Relaxed crystal structures

EuAg5 (P6/mmm), relaxed in r2SCAN:
{"group": "P6/mmm", "cell": {"a": 5.622, "c": 4.647}, "sites": [["Eu", "1a", 0, 0, 0], ["Ag", "2c", "1/3", "2/3", 0], ["Ag", "3g", 0.5, 0, 0.5]]}

BaAg2 (P6/mmm), relaxed in r2SCAN:
{"group": "P6/mmm", "cell": {"a": 4.859, "c": 4.364}, "sites": [["Ba", "1a", 0, 0, 0], ["Ag", "2d", "1/3", "2/3", 0.5]]}

SrAg2 (P6/mmm), relaxed in r2SCAN:
{"group": "P6/mmm", "cell": {"a": 4.76, "c": 4.073}, "sites": [["Sr", "1a", 0, 0, 0], ["Ag", "2d", "1/3", "2/3", 0.5]]}

KBaAg4 (P6/mmm), relaxed in r2SCAN:
{"group": "P6/mmm", "cell": {"a": 4.808, "c": 8.871}, "sites": [["Ba", "1a", 0, 0, 0], ["K", "1b", 0, 0, 0.5], ["Ag", "4h", "1/3", "2/3", 0.245]]}

CsBaAg4 (P6/mmm), no spin, relaxed in r2SCAN:
{"group": "P6/mmm", "cell": {"a": 4.838, "c": 9.697}, "sites": [["Ba", "1a", 0, 0, 0], ["Cs", "1b", 0, 0, 0.5], ["Ag", "4h", "1/3", "2/3", 0.2193]]}

KBa2Ag6 (P6/mmm), relaxed in r2SCAN:
{"group": "P6/mmm", "cell": {"a": 4.823, "c": 13.268}, "sites": [["K", "1a", 0, 0, 0], ["Ba", "2e", 0, 0, 0.3321], ["Ag", "4h", "1/3", "2/3", 0.1714], ["Ag", "2d", "1/3", "2/3", 0.5]]}

KBa2Ag6 (P6/mmm), relaxed in r2SCAN:
{"group": "P6/mmm", "cell": {"a": 8.325, "c": 4.434}, "sites": [["K", "1a", 0, 0, 0], ["Ba", "2c", "1/3", "2/3", 0], ["Ag", "6k", 0.3338, 0, 0.5]]}

NaBa2Ag6 (P6/mmm), relaxed in r2SCAN:
{"group": "P6/mmm", "cell": {"a": 4.822, "c": 11.978}, "sites": [["Na", "1a", 0, 0, 0], ["Ba", "2e", 0, 0, 0.3135], ["Ag", "4h", "1/3", "2/3", 0.1227], ["Ag", "2d", "1/3", "2/3", 0.5]]}
